Relaxed structures: amorphous SiO2/HfO2 with an oxide layer of 75% W and 25% Ga

Each slab has the added oxide between SiO2 below and HfO2 above. Learned potentials melted, quenched and relaxed it. DFT then relaxed only its middle, for up to 12 steps.

A slab (Ga2Hf24O117Si24W6), relaxed in r2SCAN:
173
Lattice="10.5 0 0 0 10.5 0 0 0 30" pbc="T T F"
O 7.008 1.477 5.195
O 7.602 4.289 5.228
O 7.91 9.407 5.28
O 3.692 1.853 5.395
O 3.615 4.779 5.496
O 8.846 6.849 5.453
O 2.352 7.379 5.571
O 5.194 10.15 5.599
O 0.074 8.82 5.803
Si 6.789 10.482 5.839
O 2.514 9.981 5.897
Si 7.038 2.917 5.965
Si 9.007 8.393 6.006
Si 3.836 0.393 6.149
Si 3.943 3.288 6.15
Si 7.943 5.652 6.1
Si 2.973 6.073 6.318
Si 1.629 8.667 6.291
O 6.534 6.389 6.412
O 5.534 3.272 6.505
O 8.116 2.613 7.131
O 1.665 5.462 7.069
O 4.109 6.675 7.324
O 2.869 3.189 7.379
O 8.678 5.124 7.464
O 6.96 10.434 7.46
O 8.649 8.45 7.604
O 0.127 3.354 7.683
Si 5.672 6.67 7.744
O 3.984 0.674 7.754
Si 1.584 4.051 7.847
O 1.655 8.47 7.918
Si 9.042 3.619 7.979
O 6.181 8.06 8.439
Si 7.398 9.168 8.38
O 5.913 5.393 8.712
Si 3.793 0.056 9.208
O 3.966 8.935 9.212
O 1.624 4.293 9.44
Si 2.357 8.624 9.359
O 8.766 3.337 9.538
O 2.176 10.293 9.723
O 7.652 9.797 9.842
O 0.014 1.266 9.939
O 3.78 6.001 10.029
O 4.757 3.597 10.122
Si 5.158 5.152 10.117
O 4.468 1.031 10.236
Si 9.486 2.332 10.589
O 1.958 7.651 10.565
Si 4.223 2.416 11.045
Si 1.511 3.86 10.983
Ga 1.262 0.74 11.11
O 2.537 2.513 11.087
Si 2.876 6.473 11.296
O 8.368 1.447 11.354
O 0.048 3.307 11.429
O 5.926 5.61 11.447
Si 7.68 10.446 11.362
O 2.013 5.17 11.787
O 6.198 0.114 11.984
O 8.533 9.395 12.252
O 5.027 2.386 12.424
O 3.914 6.997 12.411
O 6.485 7.885 12.616
Si 5.5 6.622 12.68
O 1.208 10.431 12.662
O 3.646 0.402 13.017
Si 5.212 0.86 13.072
Si 7.862 8.38 13.352
O 1.707 2.271 13.64
O 8.733 7.066 13.698
Si 2.185 0.706 13.762
O 9.543 4.368 13.799
O 5.736 5.863 14.069
O 0.905 6.708 14.068
Ga 0.192 2.998 14.363
O 5.81 0.722 14.521
W 9.968 5.986 14.635
O 7.632 9.196 14.714
O 9.724 1.457 14.769
O 3.45 4.926 15.066
O 5.072 8.5 15.056
O 2.246 0.232 15.291
O 0.773 4.439 15.441
O 6.038 3.695 15.795
W 5.266 5.2 15.767
W 6.084 9.683 15.766
O 9.704 6.321 16.384
O 7.545 0.785 16.479
W 9.273 1.044 16.491
O 2.33 2.775 16.49
W 2.305 4.614 16.525
O 4.741 0.049 16.808
O 10.185 10.064 16.937
O 6.107 6.241 16.976
O 1.685 6.26 16.988
Hf 2.897 0.949 17.061
O 9.863 2.642 17.106
O 4.047 5.038 17.349
O 6.56 8.94 17.381
O 4.265 2.292 18.034
Hf 0.22 6.415 18.389
O 1.547 4.275 18.452
O 1.271 1.08 18.596
O 1.359 8.232 18.624
O 9.147 0.96 18.85
O 6.499 4.121 18.754
O 4.289 7.843 18.816
O 9.353 7.934 18.827
Hf 5.244 9.67 18.797
O 3.334 10.405 18.753
O 9.514 4.636 18.938
Hf 5.157 6.013 18.907
O 6.203 1.051 19.049
Hf 0.03 9.698 19.044
Hf 0.029 2.779 19.075
W 5.37 2.756 19.364
O 4.254 4.341 19.696
O 6.804 6.341 20
O 1.37 6.297 20.178
Hf 2.713 8.069 20.244
O 6.792 9.45 20.18
Hf 8.033 4.512 20.303
Hf 2.564 0.862 20.388
Hf 7.813 0.854 20.366
Hf 2.417 4.626 20.414
Hf 8.092 7.882 20.398
O 1.554 2.756 20.547
O 1.385 9.76 20.633
O 6.817 2.711 20.727
O 9.3 2.723 20.745
O 4.226 2.196 20.776
O 3.87 6.352 20.799
O 9.252 9.707 20.79
O 9.15 6.172 20.932
O 4.048 9.658 20.856
O 2.847 0.939 22.478
O 8.096 0.922 22.478
O 2.847 4.433 22.471
O 8.097 4.423 22.472
O 2.846 7.941 22.475
O 8.097 7.925 22.476
O 0.126 0.932 22.674
O 5.376 0.93 22.671
O 0.126 4.43 22.674
O 5.376 4.43 22.668
O 0.124 7.935 22.675
O 5.376 7.933 22.669
Hf 4.261 2.681 22.957
Hf 9.512 2.679 22.959
Hf 4.264 6.182 22.953
Hf 9.514 6.179 22.959
Hf 4.259 9.682 22.96
Hf 9.51 9.682 22.962
Hf 1.597 0.935 24.065
Hf 6.845 0.925 24.062
Hf 1.601 4.432 24.06
Hf 6.849 4.425 24.058
Hf 1.598 7.935 24.062
Hf 6.847 7.926 24.061
O 2.894 2.688 24.433
O 8.141 2.674 24.43
O 2.897 6.185 24.426
O 8.146 6.169 24.431
O 2.892 9.686 24.435
O 8.141 9.67 24.436
O 0.451 2.684 24.49
O 5.7 2.678 24.485
O 0.456 6.184 24.485
O 5.703 6.179 24.482
O 0.449 9.687 24.491
O 5.699 9.678 24.488

A slab (Ga2Hf24O117Si24W6), relaxed in r2SCAN:
173
Lattice="10.5 0 0 0 10.5 0 0 0 30" pbc="T T F"
O 9.705 2.914 5.134
O 0.666 5.363 5.052
O 2.442 7.147 5.422
O 4.953 0.424 5.493
O 10.183 0.298 5.561
O 7.594 1.298 5.572
O 0.193 8.203 5.659
O 2.316 9.972 5.659
Si 9.18 1.547 5.911
Si 10.303 4.247 5.868
O 4.221 5.457 5.901
Si 0.956 6.766 5.876
O 5.508 2.968 6.028
O 4.506 8.368 6.121
Si 0.749 9.684 6.125
Si 6.073 1.426 6.175
O 6.653 5.391 6.166
Si 3.874 9.891 6.196
O 9.153 5.271 6.327
Si 3.725 6.947 6.358
Si 5.353 4.503 6.545
O 0.578 3.699 7.189
Si 7.882 5.614 7.171
O 9.308 1.839 7.51
O 0.909 6.389 7.475
O 6.154 0.969 7.741
O 7.91 7.113 7.822
O 0.769 9.697 7.758
O 3.804 10.355 7.76
O 3.369 6.848 7.954
O 5.13 4.514 8.166
Si 10.492 2.656 8.285
O 7.689 4.542 8.392
Si 4.909 0.551 8.71
O 1.204 1.643 8.663
Si 2.011 6.292 8.661
Si 0.978 0.058 9.099
Si 6.311 4.881 9.222
O 2.223 4.855 9.429
Si 7.681 7.308 9.415
O 4.485 1.869 9.546
O 9.949 3.43 9.618
O 6.265 6.469 9.639
O 5.397 9.903 9.757
O 1.638 7.307 9.861
O 7.997 8.811 9.963
O 2.25 10.145 10.001
O 10.192 10.218 10.033
O 8.697 6.348 10.204
O 6.172 3.855 10.443
Si 4.996 2.796 10.758
O 4.077 7.803 10.855
Si 2.409 4.468 11.018
Si 9.186 9.373 10.984
Si 4.979 9.148 11.137
Si 10.113 3.703 11.219
Si 2.555 7.37 11.206
O 3.737 3.611 11.321
O 1.208 3.487 11.505
Si 2.393 10.051 11.621
O 2.506 5.872 11.847
Si 9.028 6.534 11.784
O 9.719 8.042 11.779
O 5.674 1.88 11.937
O 9.897 5.156 11.923
O 3.972 10.181 11.917
O 9.151 2.618 11.959
O 1.959 8.553 12.14
O 6.216 8.828 12.076
O 8.845 10.472 12.157
O 1.498 0.685 12.268
O 7.822 6.523 12.833
Si 8.959 1.372 12.966
Ga 6.658 7.751 13.467
Ga 1.599 1.667 13.712
W 5.592 1.907 13.79
O 7.563 1.346 13.879
O 3.83 1.437 13.921
O 10.172 1.613 14.084
O 5.04 6.961 14.134
O 2.078 3.391 14.17
O 5.595 3.541 14.206
O 7.1 8.846 14.856
O 3.803 9.115 15.172
O 1.684 0.836 15.434
O 2.94 5.572 15.415
O 9.921 7.054 15.448
O 5.682 0.899 15.485
W 3.891 7.287 15.471
O 9.613 10.112 15.729
Hf 7.506 10.434 15.768
Hf 3.667 0.457 15.9
W 2.4 3.847 15.872
W 10.32 1.173 16.218
O 3.609 2.651 16.329
O 2.029 7.735 16.346
O 8.748 1.92 16.41
O 0.846 3.226 16.526
W 0.357 7.325 16.842
O 4.824 7.144 16.874
O 7.008 10.165 17.655
O 0.325 5.773 17.824
O 10.116 8.617 17.845
O 3.569 10.408 17.768
O 0.279 0.703 17.919
O 3.045 4.746 17.858
O 4.715 3.078 19.256
O 9.006 3.641 19.326
O 1.682 3.202 19.418
O 1.719 8.429 19.356
O 5.241 8.461 19.41
W 3.396 4.324 19.514
Hf 0.137 4.678 19.491
Hf 3.48 9.606 19.517
Hf 0.115 9.874 19.479
Hf 6.743 9.933 19.54
O 8.639 9.2 19.783
O 7.171 1.272 20.244
O 4.464 5.632 20.181
O 1.991 0.294 20.283
O 4.855 0.339 20.4
O 1.986 5.46 20.398
O 10.137 6.343 20.541
O 10.111 1.072 20.636
O 7.147 6.371 20.654
Hf 5.353 2.189 20.947
Hf 8.638 2.518 20.859
Hf 1.447 2.035 21.032
Hf 5.408 7.239 20.973
Hf 1.561 7.322 21.007
Hf 8.613 7.589 21.019
O 3.391 3.119 21.41
O 3.411 8.284 21.402
O 6.882 3.411 21.538
O 10.477 3.507 21.49
O 0.04 8.704 21.46
O 6.834 8.772 21.522
O 1.665 2.193 23.128
O 5.168 2.191 23.124
O 8.667 2.195 23.123
O 1.674 7.444 23.11
O 5.168 7.442 23.121
O 8.667 7.444 23.114
O 1.673 4.719 23.313
O 5.171 4.718 23.314
O 8.671 4.722 23.311
O 1.672 9.974 23.307
O 5.173 9.97 23.32
O 8.67 9.972 23.314
Hf 3.422 3.603 23.607
Hf 6.921 3.605 23.603
Hf 10.42 3.607 23.608
Hf 3.42 8.856 23.599
Hf 6.921 8.857 23.605
Hf 10.421 8.859 23.593
Hf 1.67 0.938 24.708
Hf 5.172 0.942 24.709
Hf 8.671 0.943 24.707
Hf 1.674 6.196 24.697
Hf 5.172 6.189 24.704
Hf 8.672 6.194 24.699
O 3.42 2.235 25.083
O 6.919 2.236 25.078
O 10.414 2.239 25.085
O 3.423 5.045 25.129
O 6.922 5.043 25.127
O 10.423 5.05 25.127
O 3.415 7.487 25.074
O 6.924 7.485 25.076
O 10.422 7.49 25.064
O 3.417 10.293 25.128
O 6.924 10.293 25.135
O 10.423 10.295 25.125

A slab (Ga2Hf24O117Si24W6), relaxed in r2SCAN:
173
Lattice="10.5 0 0 0 10.5 0 0 0 31" pbc="T T F"
O 9.567 7.525 5.52
O 6.724 8.22 5.498
O 1.742 6.793 5.975
O 4.538 7.1 6.019
Si 8.147 7.855 6.287
Si 5.357 8.448 6.437
Si 0.199 6.823 6.498
O 7.968 3.675 6.668
O 10.166 5.298 6.747
Si 3.17 6.574 6.748
O 4.016 9.436 6.779
O 5.403 3.307 6.948
O 6.979 1.038 6.96
O 3.407 5.007 6.999
O 7.877 6.436 7.132
O 8.493 9.266 7.07
Si 6.842 2.643 7.296
Si 8.683 5.002 7.354
O 6.141 8.973 7.794
Si 7.304 10.127 7.781
Si 4.506 4.257 7.915
O 0.11 7.643 7.9
O 3.148 7.397 8.152
Si 3.329 9.028 8.227
O 1.824 9.548 8.477
O 5.345 5.358 8.828
O 6.963 2.756 8.906
O 3.683 3.305 8.926
O 8.854 4.557 8.927
Si 0.592 8.653 9.064
O 7.638 0.006 9.308
O 4.172 9.455 9.543
O 10.077 9.801 9.547
O 9.391 1.949 9.553
Si 8.343 3.192 9.641
Si 9.042 0.424 10.016
O 0.986 7.743 10.349
Si 5.313 5.828 10.385
Si 3.684 3.399 10.525
O 4.41 7.121 10.694
O 6.805 6.126 10.879
Si 4.41 8.716 11.016
O 4.689 4.528 11.117
O 7.948 3.397 11.172
O 2.219 3.662 11.187
O 9.346 6.474 11.269
O 3.965 2.037 11.398
O 5.883 9.203 11.478
O 8.959 0.483 11.612
Si 0.213 7.245 11.673
Si 7.912 6.362 12.018
O 3.411 8.915 12.328
O 10.156 3.914 12.505
O 1.104 6.2 12.541
Si 8.566 3.655 12.63
O 10.348 8.507 12.597
W 2.647 2.514 12.718
O 1.52 1.252 12.758
O 7.718 7.774 12.759
Si 6.629 8.967 12.896
O 7.91 5.091 13.069
Si 8.591 0.706 13.163
Si 0.683 4.854 13.316
O 7.237 10.371 13.414
O 8.353 2.294 13.506
O 1.954 3.962 13.71
O 5.565 8.406 13.938
Si 3.221 9.048 13.977
O 9.747 0.066 14.11
O 3.868 2.351 14.103
Si 0.073 9.166 14.05
O 1.642 9.334 14.243
O 3.968 10.381 14.551
O 10.473 5.201 14.75
O 3.552 7.917 15.116
O 10 8.171 15.242
Si 3.639 1.261 15.297
Ga 5.647 8.321 15.724
O 7.533 8.738 15.874
O 2.238 1.348 16.04
O 4.792 1.616 16.409
O 1.961 5.851 16.444
W 0.313 4.998 16.562
O 7.764 6.282 16.593
O 9.207 3.908 16.739
Ga 3.201 7.131 16.73
W 8.876 7.917 16.737
O 5.178 6.783 16.776
O 5.338 9.576 17.078
O 1.124 3.592 17.292
O 7.083 1.127 17.471
O 10.067 6.404 17.45
Hf 8.735 2.258 17.707
O 10.326 1.227 17.78
O 9.798 9.028 17.808
W 5.328 0.672 17.892
Hf 1.752 1.716 17.95
O 6.28 4.383 17.973
W 6.562 6.15 17.999
O 2.96 8.201 18.134
O 3.423 3.293 18.336
O 7.577 7.918 18.331
O 3.467 0.572 18.43
O 5.559 1.915 19.42
O 5.573 6.989 19.381
O 7.796 5.491 19.521
O 1.392 0.142 19.637
O 8.406 2.696 19.593
O 2.002 5.334 19.637
O 5.234 9.912 19.715
O 1.457 2.742 19.831
Hf 3.028 9.205 19.762
Hf 10.19 9.421 19.805
O 8.384 10.439 19.817
W 3.026 3.836 19.947
Hf 6.682 3.691 20.055
O 4.811 4.562 20.133
Hf 6.99 8.852 20.16
O 1.194 8.155 20.326
O 8.966 8.007 20.586
O 3.511 7.617 21.081
Hf 5.082 0.993 21.265
Hf 8.537 1.337 21.347
O 3.415 2.433 21.256
Hf 4.993 6.301 21.295
Hf 8.445 6.253 21.307
Hf 1.632 6.454 21.288
Hf 1.391 1.353 21.372
O 6.726 2.333 21.596
O 6.681 7.503 21.589
O 10.204 2.339 21.668
O 10.311 5.551 21.667
O 10.289 10.333 21.714
O 3.277 10.391 21.663
O 6.8 4.958 21.769
O 3.172 5.117 21.829
O 6.744 10.265 21.785
O 1.509 0.991 23.432
O 5.021 0.992 23.429
O 8.514 0.997 23.43
O 1.518 6.24 23.424
O 5.013 6.242 23.427
O 8.513 6.245 23.424
O 1.515 3.711 23.62
O 5.014 3.713 23.617
O 8.514 3.718 23.625
O 1.512 8.963 23.622
O 5.013 8.964 23.626
O 8.513 8.968 23.621
Hf 3.264 4.829 23.908
Hf 6.763 4.831 23.907
Hf 10.265 4.829 23.907
Hf 3.263 10.077 23.912
Hf 6.763 10.083 23.914
Hf 10.263 10.083 23.913
Hf 1.513 2.244 25.015
Hf 5.015 2.245 25.012
Hf 8.514 2.245 25.016
Hf 1.512 7.49 25.01
Hf 5.013 7.492 25.013
Hf 8.512 7.495 25.009
O 3.266 0.948 25.382
O 10.261 0.949 25.39
O 6.768 0.95 25.39
O 3.264 3.39 25.438
O 6.761 3.393 25.436
O 10.265 3.392 25.439
O 3.264 6.196 25.382
O 6.762 6.199 25.381
O 10.266 6.199 25.379
O 3.26 8.639 25.441
O 6.764 8.641 25.439
O 10.261 8.64 25.438

A slab (Ga2Hf24O117Si24W6), relaxed in r2SCAN:
173
Lattice="10.5 0 0 0 10.5 0 0 0 30" pbc="T T F"
O 8.241 4.316 5.1
O 5.349 4.508 5.232
O 0.232 5.026 5.219
O 10.277 2.437 5.622
O 2.716 5.594 5.633
O 0.695 7.567 5.69
Si 9.689 3.949 5.806
Si 6.854 4.629 5.915
O 0.072 10.287 5.868
Si 1.188 6.043 6.037
O 2.595 9.152 6.049
O 8.18 1.117 6.062
Si 3.985 4.705 6.158
O 5.634 1.477 6.282
Si 9.772 1.103 6.42
O 3.477 3.138 6.397
O 6.851 6.189 6.424
Si 0.996 9.025 6.356
O 5.046 8.304 6.861
Si 7.044 1.832 6.977
Si 4.295 1.884 7.094
O 6.988 3.467 7.066
Si 3.743 9.258 7.198
O 3.729 0.395 7.411
O 9.613 4.097 7.433
O 4.532 5.652 7.409
Si 5.669 6.847 7.364
O 0.929 5.877 7.648
O 0.747 9.041 7.967
O 9.845 1.242 8.071
O 7.288 1.22 8.473
O 4.702 2.615 8.478
Si 10.188 5.199 8.471
O 3.22 8.6 8.591
O 8.946 6.193 8.756
O 6.398 7.083 8.789
Si 8.716 1.125 9.225
Si 1.773 8.997 9.242
Si 7.65 6.527 9.676
O 0.092 4.484 9.865
O 8.892 10.217 9.99
Si 4.713 2.751 10.068
O 8.906 2.403 10.179
O 1.258 7.831 10.226
O 1.87 10.334 10.199
O 3.552 1.782 10.577
O 7.208 5.221 10.582
O 8.134 7.723 10.637
O 6.232 2.541 10.685
O 4.679 4.296 10.681
O 4.479 7.758 10.744
O 0.887 2.176 10.759
Si 10.16 3.217 10.786
Si 2.125 1.201 11.054
Si 6.232 4.103 11.243
Si 8.7 9.128 11.16
Si 0.924 7.971 11.812
O 10.12 8.933 11.945
O 7.539 9.724 12.123
O 9.581 3.68 12.248
W 4.005 7.752 12.368
O 0.751 6.549 12.463
O 2.348 8.607 12.485
O 2.289 1.188 12.697
O 3.604 6.1 12.724
O 1.946 3.806 12.765
O 6.48 3.988 12.868
O 8.392 6.209 13.26
O 5.544 8.256 13.299
Si 2.647 2.583 13.497
Ga 1.741 5.44 13.489
Si 6.817 9.283 13.472
O 4.246 2.816 13.574
W 9.054 4.713 13.74
O 6.041 0.092 14.097
Si 5.549 3.549 14.176
O 0.107 5.027 14.501
O 7.947 8.735 14.473
O 5.268 4.994 14.906
O 2.123 2.543 15.067
O 8.111 4.113 15.149
O 2.543 5.791 15.11
O 6.13 2.49 15.274
W 6.078 0.49 15.924
O 7.003 6.826 16.002
Si 7.772 8.272 16.031
O 1.182 0.14 16.135
O 9.794 2.343 16.088
W 0.962 1.906 16.373
O 6.45 9.253 16.41
O 7.673 0.953 16.543
W 5.521 5.883 16.538
O 4.382 7.318 16.734
O 1.663 7.693 16.745
O 4.601 0.801 16.826
Hf 7.702 2.961 16.904
W 2.315 6.002 16.884
O 9.066 8.238 16.906
O 3.887 4.838 17.144
O 0.99 4.901 17.241
O 6.472 4.543 17.327
Ga 1.661 9.379 17.402
O 1.321 2.254 18.031
O 6.365 2.27 18.436
O 8.789 3.252 18.53
O 3.017 9.71 18.622
O 5.613 6.402 18.667
O 0.442 9.633 18.695
O 8.346 6.341 18.819
O 2.989 6.4 18.805
O 8.161 9.748 18.876
O 3.584 2.87 19.04
O 0.338 6.63 18.996
Hf 9.46 8.272 18.996
O 5.524 9.811 18.973
Hf 4.699 1.127 19.124
Hf 9.787 4.91 19.134
Hf 4.474 8.117 19.137
Hf 4.445 4.655 19.252
Hf 7.437 2.688 20.281
O 0.871 4.447 20.274
O 6.101 4.452 20.345
Hf 1.964 2.7 20.396
Hf 7.089 6.329 20.363
Hf 1.702 9.924 20.408
Hf 7.069 9.878 20.425
O 0.794 1.19 20.54
Hf 1.733 6.53 20.472
O 5.968 1.227 20.648
O 5.919 7.988 20.578
O 3.327 0.97 20.748
O 8.635 4.617 20.799
O 8.459 8.039 20.825
O 3.267 8.086 20.762
O 0.709 8.231 20.84
O 8.469 1.112 20.863
O 3.329 4.763 20.86
O 7.41 2.848 22.49
O 2.161 2.855 22.49
O 2.16 6.35 22.49
O 7.409 6.352 22.49
O 2.159 9.848 22.488
O 7.409 9.851 22.491
O 4.689 2.85 22.688
O 9.94 2.849 22.686
O 9.938 6.346 22.687
O 4.688 6.351 22.685
O 9.936 9.848 22.686
O 4.689 9.851 22.687
Hf 3.577 1.099 22.971
Hf 8.825 1.1 22.972
Hf 3.575 4.601 22.973
Hf 8.825 4.597 22.973
Hf 3.575 8.101 22.972
Hf 8.824 8.097 22.972
Hf 0.913 2.849 24.076
Hf 6.162 2.849 24.077
Hf 0.912 6.347 24.076
Hf 6.161 6.35 24.075
Hf 0.911 9.848 24.073
Hf 6.163 9.85 24.077
O 2.209 1.101 24.441
O 7.459 1.103 24.448
O 2.208 4.603 24.448
O 7.456 4.601 24.445
O 2.209 8.099 24.447
O 7.46 8.1 24.448
O 5.017 1.099 24.502
O 10.268 1.099 24.499
O 5.015 4.601 24.5
O 10.266 4.598 24.503
O 5.018 8.102 24.499
O 10.268 8.098 24.497

A slab (Ga2Hf24O117Si24W6), relaxed in r2SCAN:
173
Lattice="10.5 0 0 0 10.5 0 0 0 30" pbc="T T F"
O 6.974 1.133 5.129
O 4.211 0.313 5.309
O 9.504 0.503 5.319
O 8.792 3.213 5.319
O 1.548 0.157 5.353
Si 8.408 1.641 5.717
O 10.424 8.464 5.846
Si 5.689 0.572 5.979
Si 2.854 0.858 6.025
O 9.564 5.928 5.967
Si 0.152 10.073 6.012
O 3.076 2.492 6.1
O 7.142 5.053 6.245
Si 8.686 4.574 6.264
O 6.045 9.573 6.474
Si 9.586 7.378 6.744
O 8.088 7.968 6.843
O 4.683 4.481 6.862
O 5.433 1.809 7.016
Si 4.251 2.934 7.162
Si 5.97 5.375 7.309
O 8.391 1.663 7.352
O 5.741 6.997 7.388
Si 6.633 8.383 7.386
O 2.651 0.529 7.635
O 0.215 10.229 7.648
O 0.504 2.255 7.69
O 9.149 4.119 7.758
Si 9.465 2.589 8.154
Si 1.196 0.878 8.269
O 10.138 7.206 8.277
O 3.826 2.789 8.701
O 6.43 4.784 8.745
O 6.766 9.087 8.829
O 9.417 2.166 9.691
O 1.682 1.245 9.762
Si 10.254 6.755 9.784
O 0.212 5.209 9.891
Si 2.915 2.315 9.971
O 4.513 9.529 10.237
Si 6.135 9.45 10.256
Si 6.599 4.535 10.407
O 2.266 3.696 10.502
O 0.902 7.625 10.508
O 8.863 7.026 10.552
O 5.598 3.349 10.795
O 8.089 4.029 10.779
O 6.818 0.269 10.913
Si 9.129 2.848 11.124
Si 1.01 4.47 11.1
O 3.815 1.67 11.157
O 6.604 8.223 11.188
O 6.294 5.634 11.593
O 3.254 7.593 11.592
Si 8.134 7.954 11.649
Si 3.687 9.188 11.591
O 10.457 3.471 11.804
Si 1.711 7.182 11.836
O 8.858 9.406 11.811
O 2.258 9.974 11.841
Si 4.827 2.624 12.002
Si 7.937 0.235 12.114
O 8.672 1.662 12.099
O 1.512 5.612 12.139
O 4.583 9.394 12.89
O 5.82 1.807 12.991
O 3.964 3.596 12.965
O 7.932 7.135 13.024
Si 6.6 6.181 13.11
O 1.124 8.03 13.102
Si 1.494 9.61 13.226
O 7.408 0.014 13.64
O 5.348 6.885 13.834
O 0.313 10.49 13.859
O 7.122 5.041 14.195
Ga 3.444 2.921 14.526
O 2.549 9.875 14.501
Hf 4.281 8.362 14.586
W 6.323 1.143 14.725
O 1.779 2.132 14.653
O 7.481 2.431 15.189
O 4.723 1.84 15.295
O 5.453 9.901 15.293
O 2.623 7.395 15.389
W 1.249 0.613 15.509
O 3.514 4.175 15.864
W 7.389 4.787 16.033
O 10.013 7.335 16.109
O 10.084 0.951 16.171
O 7.689 8.714 16.435
O 7.046 0.545 16.534
O 0.945 9.296 16.51
O 1.38 5.346 16.647
W 1.228 7.241 16.552
O 4.972 7.976 16.578
O 8.836 3.916 16.66
O 6.018 4.035 16.695
O 2.442 0.954 16.849
O 7.492 6.229 17.091
W 6.069 9.283 17.089
Hf 9.464 9.344 17.057
Hf 8.301 2.019 17.348
W 2.836 4.468 17.477
O 5.048 0.008 18.034
Ga 3.75 1.254 18.082
O 3.621 5.825 18.308
O 1.446 7.301 18.304
O 9.08 0.358 18.378
O 3.913 3.12 18.406
O 1.5 3.581 18.471
O 6.906 2.324 18.696
O 9.311 8.223 18.684
O 6.516 8.406 18.811
O 9.596 2.74 18.965
Hf 7.761 6.577 19.119
O 3.017 8.82 19.39
O 9.479 5.705 19.596
O 2.768 1.182 19.662
O 6.675 5.104 19.799
Hf 0.096 4.175 19.9
Hf 2.87 6.936 20.007
Hf 9.554 1.117 20.239
Hf 2.817 3.095 20.412
Hf 6.5 3.254 20.365
O 1.999 4.996 20.414
O 0.523 10.199 20.523
Hf 9.897 8.518 20.571
Hf 6.378 9.242 20.687
O 8.223 10.126 20.731
Hf 2.809 10.028 20.793
O 0.9 2.462 21.003
O 4.662 2.683 21.022
O 4.538 7.392 21.032
O 1.132 7.556 21.043
O 7.978 7.581 20.982
O 4.781 10.304 20.977
O 8.138 2.36 21.113
O 2.83 3.589 22.686
O 6.342 3.587 22.689
O 9.838 3.589 22.689
O 2.834 8.837 22.681
O 6.342 8.837 22.683
O 9.837 8.838 22.682
O 2.833 1.06 22.881
O 6.338 1.06 22.878
O 9.835 1.061 22.883
O 2.836 6.309 22.881
O 6.334 6.308 22.877
O 9.834 6.308 22.882
Hf 1.084 2.176 23.172
Hf 4.585 2.174 23.165
Hf 8.087 2.178 23.17
Hf 1.084 7.423 23.163
Hf 4.586 7.424 23.166
Hf 8.085 7.425 23.164
Hf 2.833 4.838 24.273
Hf 6.335 4.84 24.272
Hf 9.834 4.838 24.275
Hf 2.834 10.085 24.268
Hf 6.337 10.089 24.268
Hf 9.835 10.085 24.269
O 1.087 3.542 24.649
O 4.582 3.543 24.637
O 8.09 3.543 24.647
O 1.087 8.789 24.638
O 4.586 8.792 24.636
O 8.088 8.792 24.639
O 1.084 0.731 24.698
O 4.586 0.733 24.691
O 8.084 0.735 24.697
O 1.083 5.985 24.696
O 4.586 5.985 24.699
O 8.081 5.987 24.695
